Relaxed structures from a DFT study of cyclo[C(C)CCCHCHCH] adsorbed on Ru(10-15)

They can include metastable forms and reference structures, such as a clean host or a free molecule. Learned potentials proposed many of the starting structures, and made any amorphous part.

A slab (C7H3Ru80), relaxed in rev-vdW-DF2 with the first 40 atoms held:
90
Lattice="12.5651 0 0 -1.1695 10.7792 0 0 0 25" pbc="T T F"
Ru 6.883 0.747 6
Ru 6.591 3.442 6
Ru 6.299 6.136 6
Ru 6.006 8.831 6
Ru 0.308 0.034 6.134
Ru 0.016 2.728 6.134
Ru -0.276 5.423 6.134
Ru -0.569 8.118 6.134
Ru 4.544 1.856 6.803
Ru 4.252 4.551 6.803
Ru 3.96 7.246 6.803
Ru 3.667 9.941 6.803
Ru 10.535 1.143 6.937
Ru 10.242 3.838 6.937
Ru 9.95 6.533 6.937
Ru 9.657 9.227 6.937
Ru 2.498 0.271 7.607
Ru 2.205 2.966 7.607
Ru 1.913 5.661 7.607
Ru 1.621 8.355 7.607
Ru 8.196 2.252 7.741
Ru 7.903 4.947 7.741
Ru 7.611 7.642 7.741
Ru 7.318 10.337 7.741
Ru 0.159 1.381 8.411
Ru -0.134 4.075 8.411
Ru -0.426 6.77 8.411
Ru -0.718 9.465 8.411
Ru 6.149 0.667 8.544
Ru 5.857 3.362 8.544
Ru 5.564 6.057 8.544
Ru 5.272 8.752 8.544
Ru 10.385 2.49 9.214
Ru 10.092 5.185 9.214
Ru 9.8 7.88 9.214
Ru 9.508 10.574 9.214
Ru 3.81 1.777 9.348
Ru 3.518 4.471 9.348
Ru 3.225 7.166 9.348
Ru 2.933 9.861 9.348
Ru 8.35 0.903 10.021
Ru 8.059 3.59 10.026
Ru 7.754 6.295 10.009
Ru 7.464 8.989 10.01
Ru 1.765 0.195 10.121
Ru 1.473 2.885 10.121
Ru 1.18 5.585 10.111
Ru 0.89 8.28 10.113
Ru 5.992 2.011 10.795
Ru 5.695 4.715 10.804
Ru 5.424 7.403 10.793
Ru 5.108 10.095 10.803
Ru 11.681 4.003 10.944
Ru 11.395 6.686 10.939
Ru 11.094 9.385 10.938
Ru 11.964 1.303 10.954
Ru 3.913 0.423 11.636
Ru 3.621 3.116 11.65
Ru 9.35 5.126 11.708
Ru 3.335 5.815 11.657
Ru 9.044 7.798 11.733
Ru 3.043 8.506 11.652
Ru 8.755 10.479 11.743
Ru 9.623 2.379 11.797
Ru 1.589 1.524 12.338
Ru 1.282 4.234 12.321
Ru 1.018 6.944 12.324
Ru 0.688 9.622 12.331
Ru 7.626 0.73 12.511
Ru 7.314 3.611 12.525
Ru 6.955 6.226 12.474
Ru 6.664 8.914 12.483
Ru 11.915 2.693 13.136
Ru 11.591 5.326 13.123
Ru 11.312 8.042 13.08
Ru 11.027 10.726 13.093
Ru 4.979 4.678 13.237
Ru 4.732 7.329 13.227
Ru 4.394 9.969 13.237
Ru 5.291 1.938 13.255
C 9.365 3.152 13.691
C 7.158 2.068 13.938
C 10.476 3.879 14.241
C 8.199 2.896 14.531
C 10.406 4.353 15.573
C 8.122 3.538 15.797
H 11.282 4.809 16.042
C 9.21 4.239 16.302
H 7.212 3.417 16.389
H 9.149 4.676 17.3

A slab (C7H3Ru80), relaxed in rev-vdW-DF2 with the first 40 atoms held:
90
Lattice="12.5651 0 0 -1.1695 10.7792 0 0 0 25" pbc="T T F"
Ru 6.883 0.747 6
Ru 6.591 3.442 6
Ru 6.299 6.136 6
Ru 6.006 8.831 6
Ru 0.308 0.034 6.134
Ru 0.016 2.728 6.134
Ru -0.276 5.423 6.134
Ru -0.569 8.118 6.134
Ru 4.544 1.856 6.803
Ru 4.252 4.551 6.803
Ru 3.96 7.246 6.803
Ru 3.667 9.941 6.803
Ru 10.535 1.143 6.937
Ru 10.242 3.838 6.937
Ru 9.95 6.533 6.937
Ru 9.657 9.227 6.937
Ru 2.498 0.271 7.607
Ru 2.205 2.966 7.607
Ru 1.913 5.661 7.607
Ru 1.621 8.355 7.607
Ru 8.196 2.252 7.741
Ru 7.903 4.947 7.741
Ru 7.611 7.642 7.741
Ru 7.318 10.337 7.741
Ru 0.159 1.381 8.411
Ru -0.134 4.075 8.411
Ru -0.426 6.77 8.411
Ru -0.718 9.465 8.411
Ru 6.149 0.667 8.544
Ru 5.857 3.362 8.544
Ru 5.564 6.057 8.544
Ru 5.272 8.752 8.544
Ru 10.385 2.49 9.214
Ru 10.092 5.185 9.214
Ru 9.8 7.88 9.214
Ru 9.508 10.574 9.214
Ru 3.81 1.777 9.348
Ru 3.518 4.471 9.348
Ru 3.225 7.166 9.348
Ru 2.933 9.861 9.348
Ru 8.327 0.898 9.997
Ru 8.046 3.607 10.021
Ru 7.762 6.298 10.02
Ru 7.472 8.995 10.022
Ru 1.772 0.192 10.11
Ru 1.468 2.889 10.109
Ru 1.179 5.584 10.108
Ru 0.888 8.271 10.116
Ru 5.999 2.009 10.812
Ru 5.688 4.725 10.78
Ru 5.412 7.399 10.807
Ru 5.128 10.087 10.793
Ru 11.996 1.3 10.954
Ru 11.692 3.986 10.954
Ru 11.383 6.685 10.958
Ru 11.082 9.387 10.953
Ru 3.927 0.412 11.627
Ru 3.636 3.117 11.623
Ru 3.343 5.817 11.636
Ru 3.043 8.5 11.633
Ru 9.652 2.412 11.734
Ru 9.04 7.817 11.738
Ru 9.306 5.157 11.804
Ru 8.774 10.464 11.821
Ru 1.621 1.537 12.327
Ru 1.328 4.246 12.333
Ru 1.002 6.928 12.332
Ru 0.704 9.617 12.322
Ru 6.951 6.232 12.493
Ru 6.648 8.854 12.488
Ru 7.45 0.779 12.584
Ru 7.173 3.482 12.564
Ru 12.066 2.652 13.14
Ru 11.661 5.341 13.141
Ru 11.33 8.062 13.098
Ru 11.089 10.714 13.113
Ru 5.244 1.915 13.244
Ru 4.99 4.623 13.225
Ru 4.701 7.319 13.24
Ru 4.402 9.996 13.237
C 9.328 0.978 13.266
C 8.914 3.336 13.587
C 9.332 4.668 13.783
C 9.684 2.182 14.008
C 10.322 4.96 14.797
C 10.835 2.461 14.868
C 11.112 3.831 15.238
H 10.336 5.899 15.36
H 11.227 1.658 15.501
H 11.85 3.996 16.025

A slab (C7H3Ru80), relaxed in rev-vdW-DF2 with the first 40 atoms held:
90
Lattice="12.5651 0 0 -1.1695 10.7792 0 0 0 25" pbc="T T F"
Ru 6.883 0.747 6
Ru 6.591 3.442 6
Ru 6.299 6.136 6
Ru 6.006 8.831 6
Ru 0.308 0.034 6.134
Ru 0.016 2.728 6.134
Ru -0.276 5.423 6.134
Ru -0.569 8.118 6.134
Ru 4.544 1.856 6.803
Ru 4.252 4.551 6.803
Ru 3.96 7.246 6.803
Ru 3.667 9.941 6.803
Ru 10.535 1.143 6.937
Ru 10.242 3.838 6.937
Ru 9.95 6.533 6.937
Ru 9.657 9.227 6.937
Ru 2.498 0.271 7.607
Ru 2.205 2.966 7.607
Ru 1.913 5.661 7.607
Ru 1.621 8.355 7.607
Ru 8.196 2.252 7.741
Ru 7.903 4.947 7.741
Ru 7.611 7.642 7.741
Ru 7.318 10.337 7.741
Ru 0.159 1.381 8.411
Ru -0.134 4.075 8.411
Ru -0.426 6.77 8.411
Ru -0.718 9.465 8.411
Ru 6.149 0.667 8.544
Ru 5.857 3.362 8.544
Ru 5.564 6.057 8.544
Ru 5.272 8.752 8.544
Ru 10.385 2.49 9.214
Ru 10.092 5.185 9.214
Ru 9.8 7.88 9.214
Ru 9.508 10.574 9.214
Ru 3.81 1.777 9.348
Ru 3.518 4.471 9.348
Ru 3.225 7.166 9.348
Ru 2.933 9.861 9.348
Ru 8.323 0.907 9.992
Ru 8.059 3.598 10.013
Ru 7.765 6.294 10.009
Ru 7.473 8.992 10.004
Ru 1.759 0.179 10.133
Ru 1.474 2.898 10.116
Ru 1.184 5.583 10.12
Ru 0.88 8.27 10.105
Ru 5.985 2.022 10.788
Ru 5.712 4.712 10.794
Ru 5.425 7.413 10.79
Ru 5.116 10.088 10.805
Ru 11.945 1.297 10.942
Ru 11.67 3.993 10.928
Ru 11.38 6.685 10.936
Ru 11.1 9.366 10.921
Ru 3.934 0.445 11.603
Ru 3.642 3.123 11.644
Ru 3.333 5.817 11.643
Ru 9.618 2.405 11.744
Ru 9.345 5.097 11.736
Ru 9.044 7.802 11.748
Ru 3.033 8.511 11.655
Ru 8.694 10.508 11.75
Ru 1.609 1.566 12.33
Ru 1.29 4.277 12.319
Ru 0.992 6.938 12.328
Ru 0.7 9.627 12.421
Ru 7.529 0.811 12.474
Ru 7.253 3.514 12.474
Ru 6.961 6.213 12.471
Ru 6.728 8.878 12.462
Ru 11.608 5.327 13.086
Ru 11.302 8.029 13.084
Ru 10.831 10.593 13.142
Ru 11.806 2.701 13.17
Ru 5.029 4.639 13.228
Ru 4.726 7.341 13.216
Ru 5.327 1.986 13.314
Ru 4.396 9.969 13.26
C 2.642 0.199 13.849
C 0.412 1.286 14.015
C 4.055 0.229 14.192
C 1.762 1.159 14.543
C 4.511 1.108 15.236
C 2.282 2.042 15.543
H 5.494 0.937 15.695
C 3.605 1.994 15.9
H 1.593 2.747 16.012
H 3.988 2.638 16.694

A slab (C7H3Ru80), relaxed in rev-vdW-DF2 with the first 40 atoms held:
90
Lattice="12.5651 0 0 -1.1695 10.7792 0 0 0 25" pbc="T T F"
Ru 6.883 0.747 6
Ru 6.591 3.442 6
Ru 6.299 6.136 6
Ru 6.006 8.831 6
Ru 0.308 0.034 6.134
Ru 0.016 2.728 6.134
Ru -0.276 5.423 6.134
Ru -0.569 8.118 6.134
Ru 4.544 1.856 6.803
Ru 4.252 4.551 6.803
Ru 3.96 7.246 6.803
Ru 3.667 9.941 6.803
Ru 10.535 1.143 6.937
Ru 10.242 3.838 6.937
Ru 9.95 6.533 6.937
Ru 9.657 9.227 6.937
Ru 2.498 0.271 7.607
Ru 2.205 2.966 7.607
Ru 1.913 5.661 7.607
Ru 1.621 8.355 7.607
Ru 8.196 2.252 7.741
Ru 7.903 4.947 7.741
Ru 7.611 7.642 7.741
Ru 7.318 10.337 7.741
Ru 0.159 1.381 8.411
Ru -0.134 4.075 8.411
Ru -0.426 6.77 8.411
Ru -0.718 9.465 8.411
Ru 6.149 0.667 8.544
Ru 5.857 3.362 8.544
Ru 5.564 6.057 8.544
Ru 5.272 8.752 8.544
Ru 10.385 2.49 9.214
Ru 10.092 5.185 9.214
Ru 9.8 7.88 9.214
Ru 9.508 10.574 9.214
Ru 3.81 1.777 9.348
Ru 3.518 4.471 9.348
Ru 3.225 7.166 9.348
Ru 2.933 9.861 9.348
Ru 8.348 0.905 10.009
Ru 8.05 3.595 10.013
Ru 7.749 6.288 10.011
Ru 7.458 8.996 10.007
Ru 1.775 0.201 10.118
Ru 1.465 2.897 10.121
Ru 1.18 5.577 10.117
Ru 0.882 8.28 10.115
Ru 6.003 2.012 10.807
Ru 5.698 4.708 10.793
Ru 5.417 7.396 10.815
Ru 5.125 10.107 10.796
Ru 11.106 9.373 10.931
Ru 11.978 1.287 10.95
Ru 11.661 3.993 10.966
Ru 11.402 6.681 10.956
Ru 3.924 0.429 11.643
Ru 3.63 3.131 11.645
Ru 3.346 5.805 11.63
Ru 3.042 8.517 11.635
Ru 9.628 2.393 11.731
Ru 9.071 7.853 11.702
Ru 9.316 5.058 11.756
Ru 8.723 10.477 11.852
Ru 1.624 1.569 12.321
Ru 1.034 6.92 12.327
Ru 0.712 9.644 12.336
Ru 1.255 4.235 12.352
Ru 7.537 0.832 12.483
Ru 7.246 3.493 12.483
Ru 6.603 8.921 12.486
Ru 6.937 6.242 12.622
Ru 11.919 2.611 13.099
Ru 11.467 8.061 13.148
Ru 10.976 10.746 13.132
Ru 5.293 1.94 13.237
Ru 5.011 4.638 13.237
Ru 11.599 5.355 13.171
Ru 4.672 7.34 13.238
Ru 4.406 10.033 13.231
C 9.48 9.387 13.452
C 8.606 7.021 13.578
C 8.991 5.666 13.697
C 9.383 8.113 14.162
C 9.962 5.261 14.695
C 10.47 7.704 15.05
H 9.987 4.246 15.098
C 10.729 6.309 15.294
H 10.918 8.454 15.708
H 11.452 6.061 16.075

A slab (C7H3Ru80), relaxed in rev-vdW-DF2 with the first 40 atoms held:
90
Lattice="12.5651 0 0 -1.1695 10.7792 0 0 0 25" pbc="T T F"
Ru 6.883 0.747 6
Ru 6.591 3.442 6
Ru 6.299 6.136 6
Ru 6.006 8.831 6
Ru 0.308 0.034 6.134
Ru 0.016 2.728 6.134
Ru -0.276 5.423 6.134
Ru -0.569 8.118 6.134
Ru 4.544 1.856 6.803
Ru 4.252 4.551 6.803
Ru 3.96 7.246 6.803
Ru 3.667 9.941 6.803
Ru 10.535 1.143 6.937
Ru 10.242 3.838 6.937
Ru 9.95 6.533 6.937
Ru 9.657 9.227 6.937
Ru 2.498 0.271 7.607
Ru 2.205 2.966 7.607
Ru 1.913 5.661 7.607
Ru 1.621 8.355 7.607
Ru 8.196 2.252 7.741
Ru 7.903 4.947 7.741
Ru 7.611 7.642 7.741
Ru 7.318 10.337 7.741
Ru 0.159 1.381 8.411
Ru -0.134 4.075 8.411
Ru -0.426 6.77 8.411
Ru -0.718 9.465 8.411
Ru 6.149 0.667 8.544
Ru 5.857 3.362 8.544
Ru 5.564 6.057 8.544
Ru 5.272 8.752 8.544
Ru 10.385 2.49 9.214
Ru 10.092 5.185 9.214
Ru 9.8 7.88 9.214
Ru 9.508 10.574 9.214
Ru 3.81 1.777 9.348
Ru 3.518 4.471 9.348
Ru 3.225 7.166 9.348
Ru 2.933 9.861 9.348
Ru 8.355 0.908 9.995
Ru 8.05 3.595 10.005
Ru 7.763 6.297 10.004
Ru 7.467 8.989 10.005
Ru 1.772 0.196 10.118
Ru 1.487 2.891 10.121
Ru 1.175 5.583 10.111
Ru 0.894 8.279 10.117
Ru 5.994 1.999 10.812
Ru 5.707 4.717 10.769
Ru 5.394 7.386 10.808
Ru 5.129 10.103 10.797
Ru 11.97 1.299 10.935
Ru 11.648 3.993 10.9
Ru 11.358 6.69 10.91
Ru 11.089 9.383 10.927
Ru 3.914 0.405 11.645
Ru 3.061 8.523 11.623
Ru 9.624 2.403 11.745
Ru 3.64 3.114 11.71
Ru 3.338 5.819 11.73
Ru 9.047 7.81 11.742
Ru 8.755 10.492 11.737
Ru 9.311 5.092 11.761
Ru 1.552 1.513 12.337
Ru 1.232 4.209 12.348
Ru 0.687 9.631 12.327
Ru 0.965 6.977 12.371
Ru 7.614 0.802 12.459
Ru 7.282 3.488 12.463
Ru 7.051 6.253 12.458
Ru 6.658 8.883 12.482
Ru 11.862 2.66 13.065
Ru 11.485 5.344 13.066
Ru 11.287 8.052 13.071
Ru 11.003 10.733 13.076
Ru 4.464 10.072 13.228
Ru 5.308 1.844 13.295
Ru 5.173 4.659 13.295
Ru 4.784 7.392 13.366
C 2.454 5.093 13.7
C 3.874 3.101 13.806
C 2.298 6.494 13.837
C 3.436 4.322 14.462
C 3.114 7.223 14.782
H 2.809 8.216 15.118
C 4.315 5.072 15.335
C 4.155 6.505 15.454
H 4.983 4.556 16.029
H 4.726 7.012 16.235
